Relaxed structures: Fm-3m BaF2(110) on R-3m Sr3P2O8(01-12)

3 cells of BaF2(110) on 2 of Sr3P2O8(01-12), with [1-1-2] along [01-1-1]; the film is strained by +0.6% and −3.5% in the plane and +1.5% along its normal. The learned potential PET-MAD placed the film on the substrate, for up to three pairs of terminations. DFT then relaxed up to 6 Å on each side of the interface, with the rest of the substrate held and the rest of the film rigid, and the same atoms of each slab alone.

The interface (27 Ba, 54 F, 80 O, 20 P and 30 Sr atoms), relaxed in r2SCAN+rVV10:
211
Lattice="0 7.2728 0 -10.7265 0 0 0 0 53.76" pbc="T T F"
O -8.045 3.683 6.65
O -2.681 3.683 6.65
Sr -5.365 3.048 7.137
Sr -0.002 3.048 7.137
O -8.037 6.2 7.258
O -2.674 6.2 7.258
P -8.043 4.766 7.741
P -2.68 4.766 7.741
O -9.35 1.553 8.584
O -6.74 1.552 8.585
O -3.987 1.553 8.584
O -1.377 1.552 8.585
O -9.318 4.544 8.654
O -6.769 4.541 8.657
O -3.955 4.544 8.654
O -1.406 4.541 8.657
Sr -10.725 6.704 8.759
Sr -5.361 6.704 8.759
P -8.045 1.377 9.392
P -2.682 1.377 9.392
O -8.045 7.269 10.074
O -2.681 7.269 10.074
Sr -10.725 2.969 10.432
Sr -5.362 2.969 10.432
O -8.047 2.47 10.509
O -2.683 2.47 10.509
Sr -8.044 5.032 11.043
Sr -2.681 5.032 11.043
O -5.364 5.542 10.972
O -0.001 5.542 10.972
O -5.363 0.746 11.399
O 0 0.746 11.399
P -5.363 6.643 12.064
P 0 6.643 12.064
Sr -8.045 1.34 12.848
Sr -2.682 1.34 12.848
O -9.469 3.477 12.751
O -6.621 3.477 12.751
O -4.105 3.477 12.751
O -1.258 3.477 12.751
O -9.469 6.476 12.945
O -6.621 6.476 12.945
O -4.105 6.476 12.945
O -1.258 6.476 12.945
P -5.363 3.31 13.633
P 0 3.31 13.633
O -5.363 1.927 14.284
O 0 1.927 14.284
Sr -8.045 4.933 14.58
Sr -2.682 4.933 14.58
O -5.363 4.404 14.723
O 0 4.404 14.723
O -8.045 0.253 15.177
O -2.682 0.253 15.177
Sr -5.363 6.997 15.32
Sr 0 6.997 15.32
O -8.045 2.731 15.616
O -2.682 2.731 15.616
P -8.045 1.348 16.267
P -2.682 1.348 16.267
O -9.303 5.454 16.954
O -6.787 5.454 16.954
O -3.939 5.454 16.954
O -1.424 5.454 16.954
O -9.303 1.181 17.148
O -6.787 1.181 17.148
O -3.939 1.181 17.148
O -1.424 1.181 17.148
Sr -5.363 3.318 17.051
Sr 0 3.318 17.051
P -8.045 5.287 17.835
P -2.682 5.287 17.835
O -8.045 3.904 18.486
O -2.682 3.904 18.486
Sr -5.363 6.911 18.783
Sr 0 6.911 18.783
O -8.045 6.382 18.926
O -2.682 6.382 18.926
O -5.363 2.231 19.379
O 0 2.231 19.379
Sr -8.045 1.702 19.522
Sr -2.682 1.702 19.522
O -5.363 4.709 19.819
O 0 4.709 19.819
P -5.363 3.325 20.47
P 0 3.325 20.47
O -9.469 0.159 21.157
O -6.621 0.159 21.157
O -4.105 0.159 21.157
O -1.258 0.159 21.157
Sr -8.045 5.295 21.254
Sr -2.682 5.295 21.254
O -9.469 3.158 21.351
O -6.621 3.158 21.351
O -4.105 3.158 21.351
O -1.258 3.158 21.351
P -10.725 0.004 22.031
P -5.368 0.011 22.037
O -10.709 5.909 22.721
O -5.353 5.91 22.71
Sr -2.661 1.606 23.012
O -5.397 1.109 23.131
O -0.004 1.12 23.103
Sr -8.051 1.592 23.096
Sr -5.322 3.717 23.649
O -7.948 4.166 23.626
O -2.605 4.19 23.575
Sr -10.707 3.676 23.758
O -8.045 6.636 24.136
O -2.677 6.664 24.062
P -2.664 5.263 24.709
P -8.035 5.227 24.772
O -4.001 2.169 25.213
Sr -10.645 7.156 25.243
O -9.309 2.148 25.293
Sr -5.262 7.167 25.357
O -1.494 1.9 25.487
O -9.354 5.02 25.532
O -3.986 5.051 25.465
O -6.758 5.054 25.631
O -1.388 5.094 25.56
O -6.934 1.649 25.973
P -2.85 1.895 26.235
P -8.385 1.796 26.514
O -3.195 0.577 26.921
Sr -5.335 3.55 27.043
O -9.034 0.529 27.106
Sr -0.178 3.557 27.239
O -2.832 3.025 27.285
O -8.419 2.938 27.542
F -4.881 4.771 29.061
F -5.881 2.195 29.184
F -0.744 2.197 29.238
F -10.07 4.592 29.273
Ba -10.467 7.101 29.429
Ba -3.37 1.7 29.505
Ba -7.391 4.386 29.561
F -2.279 6.765 29.68
F -8 6.768 29.766
Ba -3.534 5.541 31.531
Ba -7.024 0.795 31.648
F -2.615 3.101 31.585
Ba -10.711 3.286 31.643
F -4.42 0.73 31.693
F -9.75 0.858 31.669
F -8.059 3.221 31.693
F -6.186 5.539 31.685
F -0.769 5.697 31.693
F -0.854 2.064 33.836
F -4.394 4.426 33.839
F -2.612 6.771 33.809
Ba -10.663 6.864 33.85
F -7.975 6.903 33.829
F -6.155 1.974 33.871
Ba -3.5 1.967 33.873
F -9.742 4.399 33.859
Ba -7.071 4.431 33.885
F -9.746 0.754 36.069
Ba -7.076 0.784 36.069
F -4.407 0.815 36.069
Ba -10.651 3.208 36.069
F -7.982 3.239 36.069
F -2.595 3.178 36.069
F -6.171 5.603 36.069
Ba -3.5 5.632 36.069
F -0.831 5.663 36.069
F -6.171 1.966 38.279
Ba -3.5 1.996 38.278
F -0.831 2.027 38.279
F -9.746 4.391 38.279
Ba -7.076 4.42 38.278
F -4.407 4.451 38.279
Ba -10.651 6.844 38.278
F -2.595 6.815 38.279
F -7.982 6.876 38.279
F -9.746 0.754 40.488
Ba -7.076 0.784 40.488
F -4.407 0.815 40.488
Ba -10.651 3.208 40.488
F -7.982 3.239 40.488
F -2.595 3.178 40.488
F -6.171 5.603 40.488
Ba -3.5 5.632 40.488
F -0.831 5.663 40.488
F -6.168 1.96 42.716
Ba -3.501 1.996 42.688
F -0.831 2.038 42.717
F -9.744 4.384 42.716
Ba -7.076 4.42 42.688
F -4.407 4.462 42.717
Ba -10.652 6.844 42.688
F -2.593 6.809 42.716
F -7.982 6.886 42.717
F -9.753 0.746 44.912
F -4.399 0.827 44.914
F -2.602 3.171 44.912
F -7.974 3.251 44.914
F -6.178 5.595 44.912
F -0.823 5.675 44.914
Ba -7.076 0.784 44.982
Ba -10.652 3.209 44.982
Ba -3.5 5.633 44.982
Ba -3.5 1.995 47.008
Ba -7.075 4.42 47.008
Ba -10.651 6.844 47.008
F -6.097 2.035 47.091
F -0.905 1.956 47.081
F -4.48 4.38 47.081
F -9.672 4.459 47.091
F -8.056 6.805 47.081
F -2.521 6.883 47.091

The strained slab of Fm-3m BaF2(110) alone (27 Ba and 54 F atoms), relaxed in r2SCAN+rVV10:
81
Lattice="0 7.2728 0 -10.7265 0 0 0 0 30.72" pbc="T T F"
F -0.891 1.939 6.567
F -6.098 2.003 6.564
Ba -3.493 1.97 6.627
F -9.673 4.426 6.564
Ba -7.069 4.395 6.627
F -4.466 4.363 6.568
Ba -10.645 6.819 6.627
F -8.043 6.788 6.567
F -2.523 6.852 6.563
F -9.746 0.717 8.729
Ba -7.07 0.759 8.666
F -4.393 0.802 8.728
F -2.595 3.141 8.729
Ba -10.645 3.183 8.667
F -7.968 3.227 8.728
F -6.171 5.566 8.729
Ba -3.494 5.607 8.667
F -0.818 5.651 8.728
F -6.161 1.934 10.929
F -0.827 2.009 10.929
F -9.736 4.358 10.929
F -4.403 4.434 10.929
F -2.585 6.782 10.929
F -7.978 6.858 10.929
Ba -3.494 1.971 10.954
Ba -7.07 4.395 10.955
Ba -10.645 6.819 10.955
F -9.74 0.728 13.152
Ba -7.069 0.758 13.152
F -4.4 0.789 13.153
Ba -10.645 3.182 13.152
F -7.976 3.214 13.153
F -2.589 3.153 13.152
F -6.164 5.577 13.152
Ba -3.494 5.606 13.152
F -0.825 5.638 13.153
F -6.164 1.941 15.362
Ba -3.494 1.97 15.362
F -0.825 2.001 15.362
F -9.74 4.365 15.362
Ba -7.069 4.394 15.362
F -4.4 4.426 15.362
Ba -10.645 6.819 15.362
F -7.976 6.85 15.362
F -2.589 6.789 15.362
F -9.74 0.728 17.571
Ba -7.069 0.758 17.571
F -4.4 0.789 17.572
Ba -10.645 3.182 17.571
F -7.976 3.214 17.572
F -2.589 3.153 17.571
F -6.164 5.577 17.571
Ba -3.494 5.606 17.571
F -0.825 5.638 17.572
F -6.162 1.934 19.8
Ba -3.495 1.97 19.771
F -0.825 2.012 19.8
F -9.738 4.359 19.8
Ba -7.07 4.394 19.771
F -4.4 4.436 19.8
Ba -10.646 6.819 19.771
F -2.586 6.783 19.8
F -7.976 6.86 19.8
F -9.747 0.721 21.995
F -4.392 0.801 21.998
F -2.596 3.145 21.995
F -7.968 3.225 21.998
F -6.171 5.569 21.995
F -0.817 5.65 21.998
Ba -7.07 0.759 22.065
Ba -10.645 3.183 22.065
Ba -3.494 5.607 22.065
Ba -3.493 1.97 24.092
Ba -7.069 4.394 24.092
Ba -10.644 6.818 24.092
F -0.898 1.93 24.165
F -6.09 2.009 24.174
F -9.666 4.433 24.174
F -4.474 4.355 24.165
F -8.049 6.779 24.165
F -2.515 6.857 24.174
